Relaxed structures from a DFT study of the midpoint of the slip by 1/2[1-11] on (110) in a random bcc Mo0.833Re0.167 alloy

They can include metastable forms and reference structures, such as a clean host or a free molecule. Learned potentials proposed many of the starting structures, and made any amorphous part.

The alloy (Mo60Re12), relaxed in r2SCAN with the slip held at 50% of its length:
72
Lattice="7.2534 -5.1289 0 1.8134 10.2579 0 -1.36 0 13.4866" pbc="T T T"
Mo 3.183 -1.293 1.178
Mo 2.313 1.246 1.191
Mo 5.902 6.442 1.218
Mo 6.813 -3.851 1.269
Mo 5.925 -1.262 1.29
Re 5.005 1.282 1.325
Mo 1.366 3.849 1.274
Mo 6.782 3.844 1.293
Mo 4.091 3.855 1.303
Mo 3.118 6.412 1.294
Mo 2.226 8.957 1.304
Re 7.67 1.29 1.359
Mo 4.979 -2.563 3.471
Mo 1.373 -0.009 3.468
Mo 4.088 0.02 3.475
Mo 6.803 -0.009 3.502
Mo 0.463 2.532 3.47
Mo 3.177 2.561 3.479
Re 5.89 2.587 3.501
Mo 2.265 5.12 3.502
Mo 4.991 5.135 3.486
Re 7.691 5.131 3.479
Mo 1.344 7.702 3.506
Mo 4.09 7.706 3.483
Mo 6.799 -3.857 5.704
Mo 3.173 -1.271 5.706
Mo 5.886 -1.296 5.7
Mo 2.273 1.288 5.707
Mo 4.994 1.285 5.704
Mo 7.699 1.294 5.696
Mo 1.356 3.833 5.695
Re 4.088 3.835 5.678
Re 6.804 3.852 5.716
Mo 3.176 6.41 5.691
Mo 5.896 6.393 5.695
Mo 2.259 9.002 5.71
Mo 4.987 -2.565 7.928
Re 1.358 0.003 7.929
Mo 4.091 0.013 7.934
Mo 6.802 0.005 7.931
Mo 0.44 2.56 7.943
Mo 3.176 2.562 7.923
Mo 5.894 2.576 7.929
Mo 2.266 5.109 7.901
Mo 4.992 5.117 7.916
Re 7.697 5.137 7.947
Mo 1.356 7.696 7.912
Mo 4.086 7.692 7.917
Mo 3.164 -1.276 10.115
Mo -0.453 1.285 10.137
Mo 2.271 1.296 10.147
Mo 1.361 3.848 10.15
Mo 6.805 3.839 10.15
Mo 0.448 6.395 10.141
Mo 3.178 6.402 10.113
Re 5.907 6.413 10.135
Mo 2.255 8.968 10.115
Re 5.879 -1.279 10.154
Mo 4.982 1.278 10.175
Mo 4.095 3.855 10.151
Mo 4.955 -2.555 12.343
Re 1.343 -0.01 12.255
Mo 0.427 2.579 12.335
Mo 4.981 5.111 12.345
Re 4.092 7.687 12.255
Mo 4.042 -0.013 12.376
Mo 6.826 0.036 12.398
Mo 3.139 2.53 12.413
Mo 5.912 2.544 12.4
Mo 2.287 5.143 12.364
Mo 7.72 5.133 12.357
Mo 1.426 7.719 12.357

The alloy (Mo60Re12), relaxed in r2SCAN with the slip held at 50% of its length:
72
Lattice="7.2534 -5.1289 0 1.8134 10.2579 0 0.4533 -1.2822 13.4798" pbc="T T T"
Mo 5.442 -3.84 1.076
Mo 1.802 -1.353 1.102
Mo 7.235 -1.274 1.1
Mo 4.534 -1.229 1.066
Mo 0.895 1.307 1.052
Mo 3.596 1.274 1.07
Re 6.349 1.321 1.084
Mo 5.448 3.812 1.13
Mo 2.721 3.875 1.1
Re 1.8 6.351 1.09
Mo 4.561 6.421 1.075
Mo 8.197 3.848 1.151
Mo 5.005 1.274 3.447
Mo 3.148 6.448 3.442
Mo 6.805 -3.869 3.488
Mo 3.174 -1.277 3.485
Mo 5.893 -1.294 3.518
Mo 2.255 1.26 3.485
Re 7.71 1.294 3.462
Mo 4.08 3.834 3.523
Mo 6.817 3.842 3.541
Mo 1.352 3.858 3.507
Mo 5.894 6.407 3.505
Re 2.274 9.008 3.572
Mo 4.998 -2.555 5.717
Mo 7.707 -2.575 5.715
Mo 1.361 -0.009 5.726
Mo 4.079 0.005 5.719
Mo 6.805 0.024 5.695
Mo 3.177 2.546 5.698
Re 5.896 2.545 5.688
Re 8.624 2.555 5.683
Mo 2.256 5.147 5.688
Mo 4.976 5.138 5.702
Mo 7.699 5.113 5.728
Mo 4.078 7.705 5.727
Mo 6.806 -3.848 7.938
Re 3.175 -1.279 7.921
Mo 5.897 -1.279 7.927
Mo 2.26 1.277 7.945
Mo 4.992 1.277 7.92
Mo 7.703 1.289 7.922
Mo 4.076 3.834 7.896
Mo 6.805 3.833 7.904
Mo 1.368 3.856 7.91
Mo 3.167 6.424 7.904
Mo 5.897 6.407 7.925
Re 2.251 8.984 7.946
Mo 4.973 -2.554 10.132
Re 7.693 -2.574 10.141
Mo 3.174 2.566 10.148
Mo 8.62 2.569 10.146
Mo 2.259 5.112 10.145
Mo 4.988 5.129 10.135
Mo 4.07 7.686 10.139
Mo 1.376 -0.007 10.157
Mo 4.086 0.003 10.156
Mo 6.807 0 10.151
Mo 5.901 2.577 10.154
Re 7.705 5.13 10.158
Mo 6.794 -3.837 12.339
Re 5.898 6.414 12.341
Re 3.168 -1.286 12.353
Mo 5.888 -1.29 12.356
Mo 2.261 1.297 12.354
Mo 4.986 1.278 12.367
Mo 7.708 1.267 12.381
Mo 6.81 3.836 12.368
Mo 1.356 3.858 12.367
Mo 4.092 3.857 12.372
Mo 3.177 6.415 12.374
Mo 2.266 8.967 12.364

The alloy (Mo60Re12), relaxed in r2SCAN with the slip held at 50% of its length:
72
Lattice="7.2534 -5.1289 0 1.8134 10.2579 0 -0.4533 1.2822 13.485" pbc="T T T"
Mo 4.534 -1.269 1.09
Mo 7.26 -1.268 1.098
Mo 0.902 1.268 1.099
Mo 3.623 1.271 1.086
Re 6.346 1.274 1.094
Mo 2.711 3.849 1.107
Mo 5.432 3.853 1.107
Mo 8.144 3.853 1.104
Re 1.822 6.415 1.105
Mo 4.549 6.406 1.131
Mo 7.259 6.41 1.101
Mo 3.623 8.967 1.078
Re 7.247 2.562 3.212
Mo 6.365 -2.557 3.31
Mo 2.716 0.008 3.322
Mo 5.457 0.01 3.317
Mo 1.803 2.538 3.317
Mo 4.541 2.548 3.28
Mo 0.9 5.15 3.313
Mo 3.613 5.14 3.333
Mo 2.713 7.731 3.315
Mo 5.457 7.715 3.29
Re 1.794 10.207 3.294
Mo 6.363 5.117 3.429
Mo 5.916 2.636 5.648
Mo 4.98 -2.612 5.712
Mo 1.357 -0.026 5.699
Mo 6.771 -0.037 5.73
Mo 3.169 2.569 5.722
Mo 2.255 5.13 5.717
Mo 1.348 7.674 5.653
Mo 4.098 7.68 5.722
Mo 4.086 0.028 5.751
Mo 0.453 2.572 5.761
Re 4.974 5.094 5.759
Re 7.744 5.187 5.763
Re 6.801 -3.844 7.949
Mo 3.178 -1.285 7.929
Re 2.263 1.283 7.943
Mo 4.993 1.295 7.927
Mo 7.702 1.295 7.916
Mo 1.351 3.838 7.943
Mo 4.079 3.841 7.931
Mo 6.81 3.849 7.906
Mo 3.158 6.405 7.92
Mo 5.903 6.402 7.926
Mo 2.271 8.985 7.914
Mo 5.891 -1.288 7.956
Mo 1.355 -0.012 10.137
Mo 4.068 0.005 10.141
Re 6.798 -0.005 10.132
Mo 3.174 2.566 10.148
Mo 4.999 5.139 10.146
Mo 7.71 5.13 10.14
Mo 1.347 7.683 10.137
Mo 4.081 7.693 10.135
Re 4.985 -2.554 10.156
Mo 0.465 2.561 10.162
Mo 5.892 2.561 10.153
Mo 2.269 5.129 10.153
Mo 4.983 1.261 12.346
Mo 6.798 -3.843 12.355
Re 3.171 -1.287 12.366
Mo 5.894 -1.28 12.368
Re 2.268 1.287 12.364
Mo 7.707 1.29 12.377
Mo 4.087 3.842 12.391
Mo 6.796 3.831 12.377
Mo 1.363 3.859 12.365
Mo 3.174 6.425 12.383
Mo 5.892 6.411 12.379
Mo 2.269 8.981 12.378

The alloy (Mo60Re12), relaxed in r2SCAN with the slip held at 50% of its length:
72
Lattice="7.2534 -5.1289 0 1.8134 10.2579 0 1.36 0 13.4877" pbc="T T T"
Mo 4.534 -1.273 1.106
Mo 7.26 -1.272 1.112
Mo 0.909 1.275 1.1
Mo 3.621 1.263 1.097
Re 6.34 1.275 1.093
Mo 2.719 3.846 1.109
Mo 5.445 3.834 1.113
Mo 8.155 3.843 1.099
Re 1.809 6.421 1.127
Mo 4.535 6.423 1.116
Mo 7.26 6.42 1.106
Mo 3.62 8.972 1.101
Mo 6.344 -2.564 3.329
Mo 2.72 0.002 3.347
Mo 5.45 0.02 3.33
Mo 8.163 -0.005 3.315
Mo 1.811 2.538 3.33
Mo 4.543 2.562 3.31
Re 7.264 2.561 3.296
Mo 3.623 5.117 3.314
Mo 6.344 5.139 3.302
Re 9.063 5.124 3.319
Mo 2.718 7.7 3.322
Mo 5.431 7.718 3.338
Mo 7.26 -1.304 5.547
Mo 6.372 1.295 5.505
Mo 2.758 3.837 5.545
Re 5.47 3.845 5.457
Re 8.135 3.836 5.46
Mo 1.809 6.41 5.499
Mo 4.526 6.417 5.517
Mo 7.237 6.39 5.524
Mo 4.546 -1.264 5.594
Mo 0.88 1.257 5.576
Mo 3.653 1.295 5.569
Mo 3.572 9.011 5.589
Mo 6.768 0.013 7.935
Mo 5.87 2.56 7.899
Mo 8.652 2.6 7.892
Mo 2.262 5.143 7.936
Mo 4.964 5.087 7.877
Mo 7.735 5.111 7.892
Mo 4.108 7.712 7.941
Mo 4.997 -2.582 7.967
Mo 7.703 -2.562 7.975
Re 1.388 0.023 8.035
Re 4.073 0 7.996
Mo 3.132 2.541 7.984
Mo 7.699 1.288 10.139
Mo 9.521 3.846 10.143
Mo 6.806 3.86 10.134
Mo 3.169 6.394 10.143
Mo 5.9 6.402 10.143
Re 6.802 -3.845 10.164
Mo 3.181 -1.299 10.169
Mo 5.886 -1.279 10.158
Re 8.598 -1.283 10.158
Mo 2.275 1.284 10.183
Mo 4.987 1.292 10.16
Mo 4.079 3.849 10.155
Re 4.994 -2.571 12.359
Mo 7.708 -2.559 12.368
Mo 1.355 -0.002 12.359
Re 4.084 0.005 12.365
Mo 6.798 -0.015 12.361
Mo 8.608 2.543 12.37
Mo 3.177 2.578 12.371
Mo 5.898 2.564 12.373
Mo 2.265 5.143 12.373
Mo 4.988 5.141 12.383
Mo 7.701 5.124 12.368
Mo 4.081 7.696 12.372

The alloy (Mo60Re12), relaxed in r2SCAN with the slip held at 50% of its length:
72
Lattice="7.2534 -5.1289 0 1.8134 10.2579 0 -1.36 0 13.4827" pbc="T T T"
Mo 5.44 -3.841 1.104
Mo 1.811 -1.291 1.097
Mo 4.535 -1.271 1.096
Mo 7.261 -1.271 1.109
Mo 0.906 1.269 1.085
Mo 3.623 1.264 1.092
Re 6.345 1.282 1.097
Mo 2.717 3.847 1.107
Mo 5.443 3.835 1.125
Mo 8.154 3.843 1.096
Re 1.812 6.424 1.138
Mo 4.534 6.422 1.116
Mo 3.631 -2.552 3.344
Mo 6.351 -2.564 3.335
Re -0.008 -0.016 3.322
Mo 2.721 0.003 3.329
Mo 5.451 0.02 3.336
Mo 1.805 2.542 3.324
Mo 4.545 2.57 3.313
Re 7.252 2.569 3.336
Mo 0.899 5.132 3.324
Mo 3.623 5.118 3.34
Mo 6.36 5.135 3.335
Mo 2.711 7.698 3.338
Mo 1.814 -1.271 5.546
Mo 0.895 1.271 5.542
Mo 6.351 1.296 5.544
Mo 2.714 3.831 5.521
Re 5.448 3.84 5.532
Mo 1.805 6.422 5.531
Mo 4.543 6.402 5.548
Mo 5.437 -3.862 5.555
Mo 4.543 -1.275 5.563
Mo 7.239 -1.286 5.563
Mo 3.637 1.286 5.55
Re 8.164 3.855 5.558
Re 0.008 -0.012 7.74
Re 2.718 0.011 7.711
Mo 4.523 2.571 7.748
Mo 7.225 2.555 7.74
Mo 3.613 5.103 7.71
Mo 0.931 5.162 7.738
Mo 2.732 7.707 7.736
Mo 3.59 -2.596 7.785
Mo 6.39 -2.538 7.775
Mo 5.395 -0.012 7.824
Mo 1.795 2.549 7.756
Mo 6.412 5.146 7.793
Mo 3.223 -1.268 10.115
Mo -0.486 1.268 10.126
Mo 2.278 1.283 10.148
Mo 3.183 6.41 10.135
Re 5.877 -1.296 10.215
Mo 5.008 1.302 10.197
Mo 1.344 3.844 10.167
Mo 6.788 3.848 10.156
Mo 4.082 3.862 10.168
Mo 0.449 6.389 10.169
Re 5.881 6.413 10.234
Mo 2.265 8.971 10.152
Re 1.362 -0.001 12.333
Mo 4.988 -2.561 12.37
Mo 4.069 -0.014 12.372
Mo 6.801 0.01 12.388
Mo 5.896 2.55 12.387
Mo 0.459 2.565 12.368
Mo 3.173 2.562 12.382
Mo 2.268 5.142 12.4
Mo 4.982 5.129 12.377
Mo 7.711 5.126 12.37
Mo 1.366 7.696 12.367
Re 4.076 7.701 12.371

The alloy (Mo60Re12), relaxed in r2SCAN with the slip held at 50% of its length:
72
Lattice="7.2534 -5.1289 0 1.8134 10.2579 0 0.4533 -1.2822 13.4819" pbc="T T T"
Mo 5.447 -3.836 1.103
Mo 1.803 -1.289 1.12
Mo 4.548 -1.281 1.105
Mo 7.263 -1.27 1.095
Mo 0.897 1.276 1.105
Mo 3.628 1.262 1.099
Re 6.351 1.27 1.099
Mo 2.716 3.848 1.119
Mo 5.44 3.844 1.133
Mo 8.148 3.84 1.123
Re 1.807 6.422 1.13
Mo 4.532 6.427 1.127
Re 7.252 -5.134 3.315
Mo 3.635 -2.551 3.335
Mo 6.344 -2.568 3.327
Mo 2.719 -0.002 3.33
Mo 5.456 0.025 3.329
Mo 8.148 -0.001 3.325
Mo 1.805 2.548 3.315
Mo 4.542 2.563 3.321
Re 7.264 2.576 3.323
Mo 3.62 5.121 3.33
Mo 6.353 5.129 3.337
Mo 2.711 7.692 3.345
Mo 5.444 -3.869 5.55
Mo 2.714 3.835 5.544
Re 5.445 3.836 5.527
Mo 1.814 6.423 5.534
Mo 1.807 -1.262 5.57
Mo 4.536 -1.271 5.571
Mo 7.247 -1.286 5.552
Mo 0.899 1.27 5.563
Mo 3.631 1.289 5.557
Mo 6.354 1.291 5.556
Re 8.164 3.845 5.566
Mo 4.536 6.409 5.556
Mo 3.629 5.118 7.74
Re 7.249 -5.119 7.788
Mo 3.625 -2.563 7.769
Mo 6.337 -2.565 7.775
Re 2.718 -0.002 7.786
Mo 5.438 0.006 7.776
Mo 8.168 0.002 7.765
Mo 1.806 2.558 7.762
Mo 4.538 2.558 7.77
Mo 7.261 2.572 7.756
Mo 6.348 5.121 7.766
Mo 2.721 7.703 7.766
Re 7.243 -1.281 9.931
Re 5.435 -3.857 9.955
Mo 1.81 -1.256 9.987
Mo 4.517 -1.3 10.002
Mo 0.892 1.313 9.97
Mo 3.632 1.319 9.965
Mo 6.359 1.258 10.014
Mo 2.72 3.838 9.99
Mo 5.46 3.848 9.967
Mo 8.157 3.84 9.983
Mo 1.819 6.39 9.97
Mo 4.542 6.397 9.984
Mo 5.911 -1.262 12.347
Mo 6.784 -3.88 12.351
Re 3.168 -1.333 12.418
Mo 4.99 1.248 12.413
Mo 2.305 1.271 12.354
Mo 7.709 1.319 12.417
Mo 1.361 3.821 12.365
Mo 6.764 3.844 12.401
Mo 4.078 3.888 12.413
Mo 3.162 6.418 12.401
Re 5.896 6.459 12.379
Mo 2.274 8.983 12.378

The alloy (Mo60Re12), relaxed in r2SCAN with the slip held at 50% of its length:
72
Lattice="7.2534 -5.1289 0 1.8133 10.2578 0 -1.36 0 13.4893" pbc="T T T"
Mo 6.814 -3.866 1.133
Mo 5.891 -1.299 1.227
Mo 2.268 9.001 1.204
Mo 3.166 -1.259 1.272
Mo 4.998 1.295 1.262
Mo 7.703 1.29 1.298
Mo 4.096 3.829 1.26
Mo 1.379 3.851 1.324
Mo 3.18 6.415 1.288
Mo 5.875 6.391 1.293
Re 2.266 1.299 1.366
Re 6.775 3.831 1.362
Mo 4.994 -2.58 3.454
Mo 1.348 0.015 3.47
Re 4.092 -0.005 3.47
Mo 6.791 0.007 3.495
Mo 0.44 2.558 3.479
Re 3.189 2.566 3.488
Mo 5.873 2.559 3.51
Mo 2.282 5.126 3.494
Mo 4.98 5.117 3.507
Mo 7.712 5.117 3.472
Mo 1.363 7.71 3.493
Mo 4.076 7.713 3.481
Mo 6.796 -3.847 5.702
Mo 3.178 -1.273 5.699
Mo 5.873 -1.284 5.686
Mo 2.286 1.277 5.685
Mo 4.98 1.294 5.711
Mo 7.712 1.272 5.695
Mo 1.372 3.833 5.685
Re 6.802 3.844 5.691
Re 4.072 3.858 5.729
Mo 3.173 6.419 5.699
Mo 5.892 6.403 5.702
Mo 2.263 8.986 5.714
Mo 4.988 -2.564 7.944
Mo 1.358 0.008 7.945
Re 4.071 -0.007 7.934
Mo 6.806 -0.001 7.901
Mo 0.464 2.572 7.9
Mo 3.168 2.563 7.934
Mo 5.884 2.554 7.911
Re 2.274 5.138 7.928
Mo 4.989 5.117 7.912
Mo 7.708 5.128 7.94
Mo 1.355 7.704 7.92
Mo 4.074 7.693 7.94
Mo 5.904 -1.275 10.132
Mo 4.996 1.282 10.136
Mo 1.345 3.845 10.136
Mo 4.086 3.836 10.141
Mo 6.794 3.844 10.129
Mo 0.454 6.417 10.128
Mo 3.184 6.399 10.144
Mo 5.888 6.41 10.136
Re 2.272 8.968 10.146
Mo 3.162 -1.273 10.152
Re -0.438 1.298 10.151
Mo 2.245 1.276 10.154
Re 7.701 5.115 12.218
Re 4.994 -2.564 12.272
Mo 4.084 0.018 12.348
Mo 3.172 2.581 12.313
Mo 2.253 5.114 12.343
Mo 1.358 7.683 12.34
Mo 1.351 0.014 12.407
Mo 6.786 -0.014 12.368
Mo 0.409 2.522 12.429
Mo 5.927 2.602 12.399
Mo 5.022 5.128 12.411
Mo 4.097 7.694 12.367

The alloy (Mo60Re12), relaxed in r2SCAN with the slip held at 50% of its length:
72
Lattice="7.2534 -5.1289 0 1.8133 10.2578 0 0.4533 -1.2822 13.4832" pbc="T T T"
Mo 5.453 -3.899 1.049
Re 8.169 3.823 1.046
Mo 1.837 -1.266 1.069
Mo 4.544 -1.274 1.099
Mo 7.232 -1.292 1.124
Mo 0.897 1.262 1.06
Re 3.632 1.32 1.08
Mo 6.334 1.312 1.119
Mo 2.71 3.825 1.118
Mo 5.449 3.861 1.085
Mo 1.8 6.44 1.13
Mo 4.54 6.407 1.078
Mo 2.234 8.962 3.447
Mo 6.78 -3.804 3.478
Mo 3.175 -1.272 3.506
Re 5.892 -1.26 3.535
Re 4.99 1.236 3.494
Mo 2.265 1.282 3.458
Mo 7.697 1.251 3.543
Mo 1.37 3.846 3.523
Mo 4.114 3.822 3.517
Mo 6.803 3.856 3.482
Mo 3.179 6.417 3.516
Mo 5.897 6.438 3.482
Mo 4.992 -2.552 5.723
Mo 7.693 -2.572 5.711
Mo 1.348 -0.003 5.702
Mo 4.083 0.012 5.711
Mo 6.799 0.01 5.715
Mo 3.185 2.551 5.693
Re 5.892 2.563 5.704
Re 8.61 2.567 5.694
Mo 2.277 5.122 5.719
Mo 4.994 5.132 5.709
Mo 7.699 5.116 5.705
Mo 4.078 7.708 5.705
Mo 6.802 -3.85 7.935
Mo 3.168 -1.28 7.939
Re 5.888 -1.287 7.931
Mo 2.271 1.288 7.916
Mo 4.984 1.277 7.92
Mo 7.699 1.285 7.91
Mo 1.359 3.847 7.904
Re 4.09 3.845 7.91
Mo 6.804 3.844 7.915
Mo 3.17 6.418 7.914
Mo 5.887 6.411 7.942
Mo 2.271 8.976 7.926
Mo 7.711 -2.556 10.15
Mo 6.8 0.001 10.146
Mo 3.168 2.56 10.143
Mo 5.884 2.563 10.134
Mo 8.616 2.569 10.139
Mo 2.272 5.129 10.131
Mo 4.981 5.126 10.147
Mo 4.993 -2.568 10.163
Re 1.361 0.011 10.15
Mo 4.076 -0.012 10.156
Mo 7.72 5.125 10.159
Re 4.071 7.691 10.154
Mo 6.807 3.848 12.349
Re 2.285 8.963 12.348
Re 6.8 -3.846 12.363
Mo 3.175 -1.281 12.363
Mo 5.905 -1.275 12.379
Mo 2.251 1.27 12.367
Mo 4.99 1.285 12.366
Mo 7.714 1.292 12.353
Mo 1.353 3.844 12.377
Mo 4.061 3.839 12.367
Mo 3.17 6.407 12.355
Mo 5.897 6.415 12.361

The alloy (Mo60Re12), relaxed in r2SCAN with the slip held at 50% of its length:
72
Lattice="7.2534 -5.1289 0 1.8133 10.2578 0 -0.4533 1.2822 13.486" pbc="T T T"
Mo 4.538 -1.269 1.07
Mo 7.248 -1.282 1.097
Mo 0.888 1.281 1.093
Re 3.624 1.281 1.088
Mo 6.358 1.288 1.091
Mo 2.721 3.839 1.108
Mo 5.44 3.844 1.116
Re 8.148 3.852 1.126
Mo 1.836 6.408 1.114
Mo 4.548 6.401 1.111
Mo 7.259 6.393 1.092
Mo 3.614 9.001 1.089
Re 4.534 2.541 3.248
Mo 6.323 -2.522 3.306
Mo 2.719 0.024 3.293
Re 5.425 0.015 3.265
Mo 7.247 2.516 3.297
Mo 1.814 2.56 3.298
Mo 0.91 5.122 3.305
Mo 2.741 7.713 3.302
Mo 5.449 7.729 3.271
Mo 1.787 10.261 3.346
Mo 3.668 5.11 3.389
Mo 6.339 5.092 3.396
Mo 4.986 -2.629 5.731
Mo 1.388 -0.006 5.73
Mo 4.095 -0.009 5.709
Mo 6.761 -0.02 5.685
Mo 0.456 2.537 5.721
Mo 3.201 2.603 5.672
Mo 5.877 2.619 5.689
Mo 2.251 5.127 5.721
Mo 1.34 7.715 5.706
Mo 4.09 7.686 5.703
Re 7.711 5.128 5.761
Re 4.988 5.161 5.822
Mo 6.815 -3.855 7.949
Mo 3.178 -1.285 7.95
Mo 5.899 -1.287 7.932
Mo 2.269 1.285 7.941
Re 4.977 1.28 7.911
Mo 7.696 1.29 7.905
Mo 4.068 3.84 7.928
Mo 6.791 3.841 7.931
Mo 1.365 3.855 7.917
Re 3.169 6.424 7.929
Mo 5.894 6.412 7.946
Mo 2.272 8.975 7.925
Mo 4.088 -0.004 10.147
Mo 6.805 0.008 10.139
Mo 3.167 2.548 10.145
Re 0.448 2.576 10.147
Mo 5.893 2.567 10.141
Mo 2.26 5.122 10.138
Mo 4.978 5.126 10.134
Mo 7.715 5.135 10.14
Mo 1.365 7.696 10.134
Mo 4.998 -2.565 10.167
Re 1.357 -0.006 10.151
Mo 4.072 7.694 10.155
Re 6.813 -3.852 12.363
Mo 3.164 -1.284 12.374
Re 5.891 -1.284 12.363
Mo 2.259 1.283 12.352
Mo 4.994 1.29 12.366
Mo 7.706 1.275 12.375
Mo 1.353 3.827 12.385
Mo 4.087 3.854 12.373
Mo 6.812 3.863 12.369
Mo 3.168 6.396 12.374
Mo 5.907 6.416 12.372
Mo 2.254 8.977 12.384

The alloy (Mo60Re12), relaxed in r2SCAN with the slip held at 50% of its length:
72
Lattice="7.2534 -5.1289 0 1.8133 10.2578 0 1.36 0 13.4825" pbc="T T T"
Mo 4.542 -1.276 1.092
Mo 7.247 -1.275 1.121
Mo 0.896 1.282 1.091
Re 3.637 1.281 1.121
Mo 6.337 1.293 1.11
Mo 2.727 3.828 1.131
Mo 5.442 3.843 1.109
Re 8.158 3.838 1.109
Mo 1.82 6.418 1.129
Mo 4.533 6.41 1.105
Mo 7.263 6.399 1.095
Mo 3.623 8.995 1.097
Mo 6.338 -2.569 3.32
Mo 2.718 0.019 3.305
Re 5.445 -0.001 3.339
Mo 8.153 0.004 3.324
Mo 1.809 2.56 3.325
Re 4.551 2.556 3.347
Mo 7.236 2.556 3.329
Mo 3.647 5.123 3.334
Mo 6.338 5.119 3.314
Mo 9.061 5.118 3.325
Mo 2.725 7.709 3.317
Mo 5.439 7.709 3.309
Mo 4.487 -1.282 5.525
Mo 3.638 1.3 5.524
Mo 2.729 3.819 5.502
Re 8.123 3.835 5.48
Mo 1.836 6.426 5.496
Mo 7.257 6.436 5.515
Mo 7.276 -1.269 5.566
Mo 0.873 1.263 5.552
Mo 6.338 1.253 5.563
Re 5.512 3.88 5.557
Mo 4.525 6.39 5.552
Mo 3.617 8.991 5.562
Mo 4.114 -0.007 7.946
Mo 3.181 2.561 7.942
Mo 5.878 2.568 7.906
Mo 8.62 2.572 7.893
Mo 2.254 5.128 7.895
Mo 7.684 5.127 7.89
Mo 4.995 -2.556 7.97
Mo 7.711 -2.572 7.964
Mo 1.373 0.004 7.988
Re 6.801 -0.008 7.992
Re 4.958 5.133 7.962
Mo 4.076 7.697 7.957
Re 2.273 1.286 10.148
Mo 7.705 1.29 10.133
Mo 4.074 3.843 10.136
Mo 6.801 3.841 10.129
Mo 9.513 3.859 10.138
Mo 3.169 6.422 10.147
Mo 5.891 6.402 10.149
Mo 6.805 -3.85 10.171
Re 3.174 -1.285 10.168
Mo 5.899 -1.291 10.169
Mo 8.624 -1.28 10.167
Mo 4.978 1.275 10.164
Mo 4.983 -2.565 12.373
Re 7.71 -2.565 12.353
Re 1.365 -0.009 12.359
Mo 4.078 0.003 12.359
Mo 6.805 0.016 12.369
Mo 3.17 2.544 12.392
Mo 5.896 2.575 12.357
Mo 8.624 2.578 12.365
Mo 2.265 5.122 12.375
Mo 4.977 5.115 12.366
Mo 7.716 5.129 12.361
Mo 4.07 7.69 12.363

The alloy (Mo60Re12), relaxed in r2SCAN with the slip held at 50% of its length:
72
Lattice="7.2534 -5.1289 0 1.8133 10.2578 0 -1.36 0 13.4846" pbc="T T T"
Mo 5.449 -3.865 1.077
Mo 1.813 -1.263 1.092
Mo 4.545 -1.278 1.09
Mo 7.248 -1.277 1.114
Mo 0.895 1.277 1.104
Re 3.637 1.289 1.105
Mo 6.342 1.288 1.109
Mo 2.721 3.837 1.12
Mo 5.443 3.844 1.104
Re 8.152 3.834 1.117
Mo 1.816 6.423 1.12
Mo 4.535 6.411 1.108
Mo 3.633 -2.557 3.312
Mo 6.339 -2.576 3.332
Mo -0.007 -0.008 3.332
Mo 2.726 0.002 3.323
Re 5.44 0.005 3.323
Mo 1.816 2.553 3.326
Re 4.533 2.563 3.327
Mo 7.24 2.572 3.339
Mo 0.905 5.134 3.335
Mo 3.636 5.129 3.333
Mo 6.352 5.115 3.341
Mo 2.715 7.714 3.346
Mo 4.542 -1.281 5.544
Mo 7.247 -1.29 5.528
Mo 3.64 1.286 5.523
Mo 6.347 1.286 5.539
Mo 2.721 3.839 5.532
Re 5.435 3.853 5.534
Mo 1.81 6.417 5.536
Mo 4.528 6.424 5.542
Mo 5.443 -3.86 5.562
Mo 1.806 -1.268 5.567
Mo 0.902 1.272 5.563
Re 8.163 3.849 5.574
Re 5.449 -0.007 7.693
Mo 7.203 2.545 7.716
Mo 1.845 2.585 7.725
Mo 4.522 2.56 7.732
Re 3.624 5.143 7.68
Mo 6.327 5.117 7.748
Mo 3.623 -2.582 7.777
Mo 6.334 -2.575 7.794
Mo 2.769 0.005 7.77
Mo 0.914 5.133 7.776
Mo 2.708 7.709 7.792
Mo 0.009 0.012 7.856
Mo 5.911 -1.248 10.13
Mo 4.97 1.268 10.128
Mo 6.824 3.849 10.133
Mo 4.104 3.85 10.104
Mo 3.161 6.375 10.122
Mo 3.132 -1.304 10.194
Re -0.462 1.287 10.239
Mo 2.232 1.284 10.157
Mo 1.314 3.817 10.188
Mo 0.494 6.44 10.179
Mo 5.933 6.423 10.184
Re 2.28 8.986 10.221
Re 4.987 -2.558 12.377
Mo 1.356 0.009 12.389
Mo 4.083 0.013 12.364
Mo 6.788 -0.001 12.387
Mo 0.44 2.558 12.396
Mo 3.181 2.57 12.371
Mo 5.897 2.583 12.364
Mo 2.272 5.108 12.373
Mo 4.999 5.13 12.361
Re 7.715 5.11 12.368
Mo 1.359 7.686 12.378
Mo 4.077 7.684 12.372
